Relaxed surfaces of TaRhP (Pnma)

Miller indices refer to the conventional cell with roughly a = 6.3 Å, b = 3.7 Å, c = 7.1 Å. A slab's termination, or an adsorbate's site, needn't be the most stable one. Unless it was free, the lattice is the bulk crystal's, which may come from another functional.

A (112) slab (20 P, 20 Rh and 20 Ta atoms), relaxed in r2SCAN+rVV10:
60
Lattice="7.3129 0 0 -3.5185 9.6013 0 0 0 25.7488" pbc="T T F"
P -0.939 4.425 7.45
Rh 0.457 6.272 7.481
P 1.947 2.108 7.553
P 2.771 5.9 7.742
Ta 4.023 3.75 7.997
P -0.162 8.307 8.104
Rh -2.17 9.43 8.102
Rh 4.038 0.938 8.294
Ta 2.461 8.351 8.271
Ta -0.574 1.998 8.385
Ta -2.221 6.515 8.475
Rh 1.415 4.112 8.798
P 4.709 2.443 9.948
Rh -1.068 4.373 9.903
P 0.136 0.058 9.974
Ta 1.003 6.571 10.078
Ta 2.089 1.697 10.214
Rh -1.09 8.431 10.426
Ta 3.492 4.626 10.612
Rh 3.634 7.404 10.6
Ta 1.454 9.408 10.632
P 0.965 3.852 11.033
P -1.658 6.259 11.104
Rh -0.582 2.041 11.174
Rh 4.167 2.273 12.201
P 2.874 0.32 12.262
P 2.075 7.541 12.346
Ta -3.125 9.321 12.528
Rh 1.556 5.286 12.673
Ta -1.197 4.35 12.758
Ta -0.424 7.392 12.99
Rh 4.136 6.456 13.076
Ta 1.503 2.42 13.221
P 3.617 4.2 13.403
P 6.336 1.82 13.487
Rh 1.525 9.469 13.548
Rh 2.479 0.099 14.575
P 0.036 5.483 14.645
P -2.586 7.89 14.716
Ta 4.237 2.334 15.117
Rh 2.057 4.338 15.149
Ta 2.2 7.116 15.137
Rh -0.531 3.311 15.322
Ta 7.121 0.443 15.535
Ta 4.689 5.17 15.67
P 1.761 2.083 15.775
Rh -0.553 7.369 15.846
P 0.983 9.299 15.8
Rh 4.277 7.63 16.951
Ta 0.6 5.226 17.273
Ta 2.472 0.142 17.363
Rh 5.172 1.202 17.455
Ta 3.23 3.39 17.477
Rh 0.549 2.312 17.647
P 5.853 3.435 17.644
Ta 1.669 7.991 17.751
P 2.92 5.842 18.007
P 7.263 0.032 18.195
Rh 5.235 5.469 18.268
P -0.682 7.317 18.299

A (210) slab (20 P, 20 Rh and 20 Ta atoms), relaxed in r2SCAN+rVV10:
60
Lattice="7.1474 0 0 0 9.752 0 0 0 25.8585" pbc="T T F"
P 2.67 2.422 7.452
P 0.904 7.298 7.452
Ta 1.36 4.79 7.904
Ta 2.213 9.666 7.904
Rh 0.36 2.056 8.108
Rh 3.214 6.932 8.108
Rh 4.011 4.256 8.306
Rh 6.71 9.132 8.306
P 6.241 3.929 8.351
P 4.48 8.805 8.351
Ta 4.817 1.548 8.656
Ta 5.904 6.424 8.656
P 0.906 0.416 9.89
P 2.667 5.292 9.89
Ta 2.326 2.626 10.061
Ta 1.248 7.502 10.061
Rh 0.313 4.711 10.407
Rh 3.26 9.587 10.407
Rh 6.682 2.132 10.713
Rh 4.039 7.008 10.713
Ta 4.785 4.246 10.945
Ta 5.936 9.122 10.945
P 4.457 1.683 11.192
P 6.264 6.559 11.192
P 0.88 3.207 12.294
P 2.694 8.083 12.294
Ta 1.221 0.545 12.426
Ta 2.353 5.421 12.426
Rh 3.091 2.705 12.828
Rh 0.483 7.581 12.828
Rh 4.057 0.14 13.031
Rh 6.664 5.016 13.031
Ta 5.926 2.3 13.433
Ta 4.795 7.176 13.433
P 4.453 4.514 13.564
P 6.268 9.39 13.564
P 2.69 1.162 14.667
P 0.883 6.038 14.667
Ta 1.211 3.476 14.913
Ta 2.363 8.352 14.913
Rh 0.466 0.713 15.145
Rh 3.108 5.589 15.145
Rh 3.887 3.011 15.451
Rh 6.834 7.887 15.451
Ta 4.822 0.22 15.797
Ta 5.899 5.096 15.797
P 6.241 2.429 15.969
P 4.48 7.305 15.969
Ta 2.33 1.297 17.202
Ta 1.243 6.173 17.202
P 2.667 3.792 17.508
P 0.906 8.668 17.508
Rh 0.438 3.465 17.553
Rh 3.136 8.341 17.553
Rh 6.788 0.789 17.751
Rh 3.933 5.665 17.751
Ta 4.934 2.932 17.955
Ta 5.787 7.808 17.955
P 4.478 0.423 18.406
P 6.244 5.299 18.406

A (311) slab (24 P, 24 Rh and 24 Ta atoms), relaxed in r2SCAN+rVV10:
72
Lattice="8.0597 0 0 2.8954 11.739 0 0 0 26.1308" pbc="T T F"
P 7.654 11.61 7.631
P 7.471 6.625 7.968
Rh 5.131 7.407 8.34
Rh 4.856 2.208 8.364
Ta 7.663 9.216 8.398
Ta 5.722 4.95 8.814
P 2.768 3.003 8.922
Ta 8.813 4.477 8.876
P 6.978 2.749 9.054
Rh 9.513 7.145 9.196
Ta 6.52 0.117 9.325
Rh 0.912 1.599 9.384
P 5.645 9.427 9.621
P 9.854 9.402 9.611
Ta 3.335 0.169 9.704
Rh 3.309 5.264 9.843
Rh 3.714 10.666 9.828
Ta 6.963 7.267 10.479
Ta 3.832 7.885 10.489
Ta 4.686 2.967 10.882
Rh 7.911 9.977 11.005
Rh 7.275 4.404 11.112
P 9.197 5.733 11.068
P 5.172 5.67 11.167
P 1.22 0.519 11.439
Ta 1.804 3.234 11.404
P 5.24 0.473 11.526
Rh 7.196 1.696 11.532
Rh 9.446 7.929 11.866
Ta 5.288 9.999 12.164
Ta 10.295 10.648 12.206
Rh 3.226 1.003 12.516
Ta 3.012 5.705 12.72
P 7.397 8.511 12.843
Rh 5.426 7.254 12.934
P 3.351 8.432 12.962
P 7.604 3.307 13.169
Rh 5.53 4.485 13.196
P 3.559 3.227 13.288
Ta 7.943 6.034 13.411
Rh 7.729 10.735 13.615
Ta 0.66 1.091 13.925
Ta 5.668 1.74 13.967
Rh 1.509 3.81 14.265
Rh 3.759 10.043 14.599
P 5.715 11.266 14.605
Ta 9.151 8.505 14.726
P 9.736 11.22 14.692
P 5.783 6.069 14.964
Rh 3.681 7.335 15.018
Rh 3.044 1.762 15.126
P 1.758 6.006 15.063
Ta 6.269 8.772 15.249
Ta 7.123 3.854 15.642
Ta 3.992 4.472 15.652
Rh 7.241 1.073 16.303
Rh 7.646 6.475 16.288
Ta 7.62 11.57 16.427
P 1.101 2.337 16.52
P 5.31 2.312 16.51
Rh 10.043 10.14 16.747
Ta 4.435 11.622 16.806
Rh 1.442 4.594 16.935
P 3.978 8.99 17.077
P 8.188 8.736 17.209
Ta 5.233 6.789 17.317
Ta 2.142 7.262 17.255
Ta 3.292 2.523 17.733
Rh 5.824 4.332 17.791
Rh 6.099 9.531 17.767
P 3.484 5.114 18.162
P 3.302 0.129 18.5

A (211) slab (20 P, 20 Rh and 20 Ta atoms), relaxed in r2SCAN+rVV10:
60
Lattice="8.0597 0 0 -3.4429 9.1241 0 0 0 25.7834" pbc="T T F"
P 0.673 1.359 7.365
Rh 6.573 0.815 7.685
P 1.215 5.212 7.9
P 5.432 5.031 8.102
Ta 4.68 7.92 8.245
Rh -0.752 6.368 8.291
Rh 2.349 0.051 8.423
P 4.398 1.289 8.366
Ta 2.242 2.863 8.547
Ta -0.566 3.457 8.489
Rh 3.312 5.593 8.808
Ta 1.53 7.894 8.777
Rh 4.831 3.234 9.732
P -0.55 7.547 10.237
Ta 6.384 0.901 10.292
P 3.487 7.355 10.409
Ta 0.742 5.107 10.45
Ta 5.713 5.789 10.591
Rh -2.614 8.677 10.576
Ta 3.412 0.988 10.816
Rh 0.816 2.257 10.781
P 2.793 3.61 10.875
P -1.204 3.445 10.95
Rh 1.45 7.718 11.544
Rh 3.164 5.633 12.062
P 5.25 0.721 12.644
P 1.197 0.822 12.575
Ta 4.694 3.284 12.551
Rh -0.846 4.765 12.849
Ta -1.085 7.635 12.847
Rh 7.185 1.967 12.935
Ta 3.981 8.221 12.937
P 1.088 6.011 13.139
Ta 1.645 3.449 13.233
P 5.141 5.911 13.209
Rh 3.174 1.099 13.721
Rh 1.446 8.138 14.24
P -0.517 3.287 14.833
P 3.545 3.123 14.909
Rh 5.522 4.475 15.002
Ta 2.926 5.744 14.967
Ta 0.625 0.943 15.192
Rh -2.55 7.18 15.207
Ta 5.596 1.626 15.333
P -0.592 8.501 15.374
Ta -0.046 5.832 15.491
P 3.445 8.309 15.547
Rh 1.507 3.499 16.051
Rh 3.026 1.14 16.975
Ta 1.366 7.963 17.007
Ta 4.096 3.869 17.236
Ta -1.155 3.276 17.294
P 1.94 5.444 17.417
Rh 3.989 6.682 17.361
Rh 7.09 0.364 17.493
Ta -1.785 7.936 17.539
P 0.906 1.701 17.682
P 5.123 1.521 17.884
Rh -0.235 5.917 18.099
P 5.665 5.374 18.418

A (212) slab (24 P, 24 Rh and 24 Ta atoms), relaxed in r2SCAN+rVV10:
72
Lattice="9.5231 0 0 4.1588 8.8208 0 0 0 26.7805" pbc="T T F"
P 12.696 7.975 7.444
Ta 10.089 1.266 7.796
P 2.426 3.217 8.077
Rh 7.192 0.983 8.204
P 5.977 5.275 8.32
Ta 3.441 5.563 8.297
Rh 5.433 7.61 8.274
Rh 2.999 0.938 8.681
Ta 4.936 2.94 8.92
Rh 10.652 7.081 8.858
P 5.188 0.235 9.037
P 8.531 2.531 9.179
Ta 10.109 4.509 9.39
Ta 7.878 6.952 9.403
Rh 7.273 4.198 10.031
Ta 12.864 8.522 10.039
Rh 1.03 1.787 10.378
P 5.909 8.365 10.365
P 11.916 6.117 10.498
Rh 2.947 3.769 10.554
Rh 6.585 1.531 10.725
Ta 4.927 5.88 10.663
Ta 3.787 1.09 11.273
P 5.203 3.353 11.374
P 8.522 5.529 11.428
Ta 9.912 7.766 11.442
Ta 8.722 2.899 12.138
Rh 7.067 7.304 12.074
Rh 10.646 5.013 12.16
P 7.782 0.484 12.422
P 1.781 2.722 12.365
Rh 12.548 7.011 12.557
Ta 0.773 0.307 12.738
Rh 6.52 4.68 12.802
P 5.168 6.52 13.33
Ta 5.8 1.988 13.424
Ta 3.723 4.304 13.357
P 8.514 8.593 13.451
Rh 3.003 1.612 13.979
Ta 8.75 5.984 14.043
Rh 10.657 8.101 14.224
P 7.742 3.57 14.416
P 11.265 5.807 14.358
Rh 8.401 1.279 14.62
Ta 10.324 3.392 14.643
Rh 6.615 7.808 14.706
Ta 3.77 7.346 15.338
P 1.001 0.762 15.352
P 4.32 2.938 15.406
Ta 5.736 5.202 15.507
Ta 4.597 0.412 16.118
Rh 2.938 4.761 16.055
Rh 6.577 2.523 16.227
P 7.13 0.174 16.282
Rh 8.493 4.504 16.403
P 7.773 6.748 16.415
Rh 2.25 2.093 16.75
Ta 10.341 6.591 16.741
Ta 8.938 1.782 17.39
Ta 5.804 8.161 17.378
P 10.515 3.761 17.601
P 4.335 6.057 17.744
Ta 4.587 3.351 17.86
Rh 12.553 8.031 17.923
Rh 6.524 5.354 18.099
Ta 6.082 0.728 18.484
P 3.546 1.017 18.461
Rh 8.249 7.502 18.507
Rh 11.854 5.308 18.576
P 7.097 3.075 18.704
Ta 8.957 5.025 18.985
P 10.509 7.138 19.336

A (103) slab (20 P, 20 Rh and 20 Ta atoms), relaxed in r2SCAN+rVV10:
60
Lattice="3.7248 0 0 0 20.1873 0 0 0 25.5245" pbc="T T F"
P 0.931 10.251 7.502
P 2.794 0.675 7.563
Rh 2.794 14.807 7.807
P 2.794 17.297 7.912
Rh 0.931 6.462 8.341
Ta 2.794 8.857 8.418
Ta 2.794 11.784 8.362
P 0.931 13.671 8.375
Ta 0.931 19.151 8.377
Ta 0.931 2.25 8.538
Rh 2.794 4.301 8.514
Rh 0.931 16.397 9.12
P 2.794 6.59 9.584
Rh 2.794 0.553 9.925
P 2.794 2.998 10.332
Rh 0.931 12.41 10.39
Ta 2.794 14.598 10.416
Ta 0.931 4.798 10.509
Ta 2.794 17.899 10.481
Ta 0.931 8.317 10.596
Rh 2.794 10.385 10.664
P 0.931 19.711 10.886
Rh 0.931 1.99 11.304
P 0.931 16.132 11.37
P 2.794 12.435 11.827
Rh 2.794 6.509 11.941
P 2.794 8.87 12.508
Ta 0.931 10.674 12.724
Rh 0.931 18.235 12.655
Ta 2.794 0.27 12.757
Ta 2.794 3.628 12.801
Ta 0.931 14.032 12.767
Rh 2.794 16.254 12.869
P 0.931 5.432 13.017
Rh 0.931 7.793 13.583
P 0.931 1.867 13.697
Rh 2.794 12.312 14.221
P 2.794 18.357 14.154
P 2.794 14.778 14.638
Rh 0.931 3.917 14.861
Ta 2.794 5.985 14.928
Ta 2.794 9.503 15.015
Ta 0.931 16.59 15.044
Rh 2.794 1.892 15.134
Ta 0.931 19.891 15.108
P 0.931 11.304 15.192
Rh 0.931 13.749 15.599
P 0.931 7.712 15.94
Rh 2.794 18.092 16.405
Rh 0.931 10 17.011
Ta 2.794 12.052 16.986
P 2.794 0.631 17.149
Ta 0.931 5.445 17.106
Ta 2.794 15.338 17.147
Ta 0.931 2.518 17.162
Rh 2.794 7.84 17.183
P 0.931 17.192 17.613
Rh 0.931 19.682 17.718
P 2.794 4.05 18.022
P 0.931 13.626 17.962

A (113) slab (24 P, 24 Rh and 24 Ta atoms), relaxed in r2SCAN+rVV10 with the first 29 atoms held:
72
Lattice="7.3129 0 0 -1.6212 11.9816 0 0 0 26.3165" pbc="T T F"
P 3.646 4.202 11.218
Rh 4.129 6.519 11.187
P -0.662 10.116 11.274
Ta -0.499 7.419 11.434
Ta 4.106 9.422 11.442
Rh 2.374 0.01 11.572
Rh 1.421 9.399 12.376
Ta 4.294 1.99 12.513
Ta 5.381 11.969 12.506
P 0.149 5.207 12.73
P 2.835 11.274 12.673
Rh -0.334 2.89 12.761
P 1.748 1.629 13.13
Rh 2.231 3.946 13.099
P 4.754 7.544 13.186
Ta 4.916 4.846 13.346
Ta 2.208 6.849 13.354
Rh -1.145 9.418 13.484
Rh -0.477 6.827 14.288
Ta 3.483 9.396 14.418
Ta 0.775 11.399 14.426
P 5.565 2.635 14.642
P 0.938 8.701 14.585
Rh 5.082 0.318 14.673
Rh 0.334 1.373 15.011
P 5.543 11.038 15.042
P 2.857 4.971 15.099
Ta 3.019 2.274 15.259
Ta 0.311 4.277 15.266
P 4.5 3.096 7.474
P 0.709 11.756 7.803
Rh 5.954 4.964 7.926
Ta 2.072 2.231 7.991
Ta 4.654 0.566 8.054
Rh 6.826 2.49 8.56
P 0.907 4.5 8.601
Ta 3.356 4.995 8.811
P 3.972 10.355 8.817
P 5.326 6.868 8.939
Ta 0.606 7.026 8.934
Rh 3.317 8.037 9.027
Rh 5.987 9.097 9.32
Ta -1.199 11.975 9.446
Ta 1.361 10.089 9.512
Rh 4.25 2.461 9.782
Ta 6.161 4.577 10.518
Rh 3.313 11.957 10.53
Ta 1.588 2.475 10.609
P 6.371 1.841 10.731
Rh 1.545 5.369 10.889
P 2.026 7.761 10.857
Rh 4.222 6.891 15.39
Rh 4.878 4.288 16.137
Ta -1.137 8.837 16.33
Ta 1.549 6.862 16.352
P 6.297 6.187 16.461
Rh 1.621 9.725 16.522
P 3.774 0.029 16.718
Rh 4.196 10.871 16.844
Ta 5.827 1.762 17.054
P 3.757 8.59 17.116
Ta -0.393 11.714 17.126
P 0.935 2.28 17.3
Rh 2.426 4.314 17.3
Rh 3.16 1.809 17.916
Ta -0.273 4.393 17.997
Ta 4.258 6.219 18.047
Rh -0.434 7.212 18.405
P 0.057 9.594 18.41
P 4.692 3.586 18.491
Rh 2.148 8.081 18.633
P 1.597 5.897 18.891

A (101) slab (12 P, 12 Rh and 12 Ta atoms), relaxed in r2SCAN+rVV10:
36
Lattice="3.7248 0 0 0 9.5231 0 0 0 28.255" pbc="T T F"
P 2.794 4.374 7.572
Rh 0.931 8.661 7.645
Rh 0.931 2.959 8.115
Ta 2.794 0.844 8.579
Ta 0.931 5.819 8.643
P 2.794 7.668 8.596
Ta 2.794 3.709 10.029
P 0.931 1.787 10.066
Ta 0.931 8.796 10.313
Rh 2.794 6.554 10.763
P 0.931 5.207 11.153
Rh 2.794 1.137 11.475
Rh 0.931 3.099 12.106
P 2.794 8.502 12.286
Rh 0.931 7.118 12.71
Ta 2.794 4.937 13.223
Ta 0.931 0.436 13.519
P 2.794 2.39 13.501
Ta 2.794 7.881 14.736
P 0.931 5.928 14.754
Ta 0.931 3.38 15.032
Rh 2.794 1.2 15.545
P 0.931 9.339 15.969
Rh 2.794 5.218 16.149
Rh 0.931 7.18 16.78
P 2.794 3.11 17.102
Rh 0.931 1.764 17.492
Ta 2.794 9.045 17.942
Ta 0.931 4.608 18.227
P 2.794 6.531 18.189
Ta 2.794 2.498 19.612
P 0.931 0.65 19.659
Ta 0.931 7.474 19.676
Rh 2.794 5.359 20.14
Rh 2.794 9.18 20.61
P 0.931 3.943 20.683

A (110) slab (16 P, 16 Rh and 16 Ta atoms), relaxed in r2SCAN+rVV10:
48
Lattice="7.1474 0 0 0 7.3129 0 0 0 27.8163" pbc="T T F"
P 0.917 1.12 7.516
Rh 3.135 0.428 8.007
Ta 6.094 7.25 8.494
Ta 2.199 3.105 8.664
P 2.683 5.567 8.807
P 4.453 2.037 8.865
Rh 6.683 2.582 8.934
Rh 0.301 5.163 9.238
Ta 4.762 4.319 9.862
Ta 1.254 0.4 10.012
Rh 4.034 6.937 10.362
P 0.942 2.9 10.72
P 6.253 6.274 10.835
Rh 3.288 2.124 11.042
Ta 5.939 1.498 11.35
Ta 2.345 4.852 11.418
Rh 6.668 4.185 12.083
P 2.731 0.073 12.283
P 4.448 3.633 12.356
Rh 0.503 6.712 12.64
Ta 4.786 6.139 12.991
Ta 1.246 2.119 13.1
Rh 4.095 1.587 13.63
P 6.274 0.979 13.896
P 0.873 4.712 13.92
Rh 3.052 4.104 14.186
Ta 5.901 3.573 14.716
Ta 2.362 6.865 14.825
Rh 6.644 6.293 15.177
P 2.699 2.059 15.46
P 4.417 5.619 15.533
Rh 0.48 1.507 15.734
Ta 4.802 0.84 16.399
Ta 1.209 4.194 16.466
Rh 3.859 3.568 16.775
P 0.894 6.731 16.981
P 6.205 2.792 17.096
Rh 3.114 6.067 17.454
Ta 5.894 5.291 17.804
Ta 2.386 1.372 17.954
Rh 6.846 0.529 18.579
Rh 0.464 3.11 18.882
P 4.464 0.124 19.009
P 2.695 3.654 18.952
Ta 4.948 2.587 19.152
Ta 1.053 5.755 19.323
Rh 4.012 5.263 19.809
P 6.23 4.572 20.3

A (013) slab (24 P, 24 Rh and 24 Ta atoms), relaxed in r2SCAN+rVV10:
72
Lattice="6.2932 0 0 0 13.2648 0 0 0 25.9469" pbc="T T F"
P 1.677 1.754 7.597
P 1.47 8.386 7.597
Ta 0.234 6.07 7.801
Ta 2.913 12.702 7.801
Rh 2.281 4.121 7.913
Rh 0.866 10.753 7.913
Rh 4.043 2.017 8.146
P 4.637 4.422 8.054
Rh 5.397 8.65 8.146
P 4.803 11.054 8.054
Ta 6.156 0.131 8.44
Ta 3.284 6.763 8.44
Ta 0.175 3.034 9.296
Ta 2.972 9.666 9.296
P 1.583 5.356 9.712
P 1.563 11.989 9.712
Rh 2.238 1.023 9.917
Rh 0.908 7.656 9.917
P 4.732 1.231 10.161
Rh 5.287 5.608 10.161
P 4.708 7.863 10.161
Rh 4.153 12.241 10.161
Ta 3.384 3.587 10.41
Ta 6.056 10.219 10.41
Ta 2.928 6.425 11.572
Ta 0.218 13.057 11.572
Rh 0.922 4.414 11.686
Rh 2.225 11.047 11.686
P 1.53 2.192 11.751
P 1.616 8.825 11.751
Rh 5.368 2.399 12.039
Rh 4.072 9.031 12.039
P 4.816 4.768 12.305
P 4.624 11.401 12.305
Ta 3.333 0.411 12.507
Ta 6.107 7.043 12.507
Ta 2.961 3.441 13.439
Ta 0.186 10.073 13.439
P 1.669 5.715 13.642
P 1.477 12.348 13.642
Rh 0.925 1.453 13.908
Rh 2.221 8.085 13.908
P 4.763 1.659 14.196
P 4.677 8.291 14.196
Rh 4.069 6.069 14.261
Rh 5.371 12.702 14.261
Ta 6.075 4.059 14.375
Ta 3.365 10.691 14.375
Ta 2.909 0.264 15.537
Ta 0.238 6.896 15.537
P 1.561 2.62 15.786
Rh 2.14 4.875 15.786
P 1.585 9.253 15.786
Rh 1.007 11.508 15.786
Rh 4.055 2.828 16.03
Rh 5.385 9.46 16.03
P 4.73 5.127 16.235
P 4.71 11.76 16.235
Ta 6.118 0.818 16.651
Ta 3.322 7.45 16.651
Ta 0.138 3.72 17.507
Ta 3.009 10.353 17.507
Rh 2.25 1.834 17.801
Rh 0.897 8.466 17.801
P 1.491 6.062 17.893
P 1.656 12.694 17.893
Rh 5.428 6.363 18.034
Rh 4.012 12.995 18.034
Ta 3.38 4.414 18.146
Ta 6.06 11.046 18.146
P 4.617 2.097 18.35
P 4.823 8.73 18.35

A (113) slab (24 P, 24 Rh and 24 Ta atoms), relaxed in r2SCAN+rVV10 with the first 27 atoms held:
72
Lattice="7.3129 0 0 -1.6212 11.9816 0 0 0 26.2431" pbc="T T F"
Rh 1.421 5.136 11.145
Ta 5.381 7.705 11.274
Ta 2.673 9.708 11.282
P 2.835 7.01 11.442
P 0.149 0.944 11.498
Rh 5.358 10.608 11.53
P 0.127 9.347 11.899
Rh 0.61 11.664 11.868
P 4.754 3.28 11.955
Ta 4.916 0.583 12.115
Ta 2.208 2.586 12.123
Rh 6.168 5.155 12.253
Rh 6.836 2.563 13.057
Ta 3.483 5.132 13.186
Ta 0.775 7.135 13.194
P 0.938 4.438 13.354
Rh 3.46 8.036 13.442
P 3.943 10.353 13.411
P 5.543 6.774 13.811
Rh 6.026 9.091 13.78
P 2.857 0.708 13.867
Ta 0.311 0.013 14.035
Ta 1.398 9.992 14.027
Rh 4.271 2.582 14.165
Rh 3.318 11.972 14.969
Ta 1.586 2.56 15.099
Ta 6.191 4.562 15.106
P 5.423 2.392 7.622
P 0.998 0.21 7.65
Ta 0.611 2.754 7.72
P 3.979 6.053 7.696
Ta 3.466 0.837 7.75
Rh 3.394 3.708 7.775
Rh 6.095 4.771 8.102
P 1.059 8.433 8.078
Ta 1.423 5.781 8.397
Ta 5.968 7.563 8.524
Rh 2.623 10.324 8.497
Ta 6.275 0.345 9.181
Rh 3.291 7.774 9.272
P 4.761 9.687 9.3
Ta -0.101 10.319 9.324
P 2.066 3.53 9.584
Rh 1.642 1.226 9.751
Rh 4.179 2.268 9.946
P 2.098 11.902 10.048
Ta 6.779 3.109 10.149
P -0.623 5.811 10.062
Ta 4.108 5.154 10.152
Rh 0.808 7.757 10.38
P 6.367 1.868 15.249
P 1.999 7.778 15.273
Rh 1.519 5.447 15.416
Rh 4.11 6.647 15.647
P 3.687 4.25 15.671
P -0.599 10.155 15.791
Rh 2.462 0.008 16.01
Ta -0.498 7.384 15.983
Ta 4.021 9.459 15.998
Rh 1.441 9.329 16.839
Ta 7.064 0.089 16.902
Ta 4.331 1.933 16.945
Rh 6.851 2.875 17.236
P 2.939 11.352 17.292
Rh 2.459 3.944 17.505
P 1.697 1.631 17.625
P 0.345 5.023 17.611
Ta 5.124 5.026 17.627
Ta 2.199 6.817 17.69
Rh 5.93 9.387 17.761
P 4.574 7.494 17.928
Rh -0.212 7.108 18.456
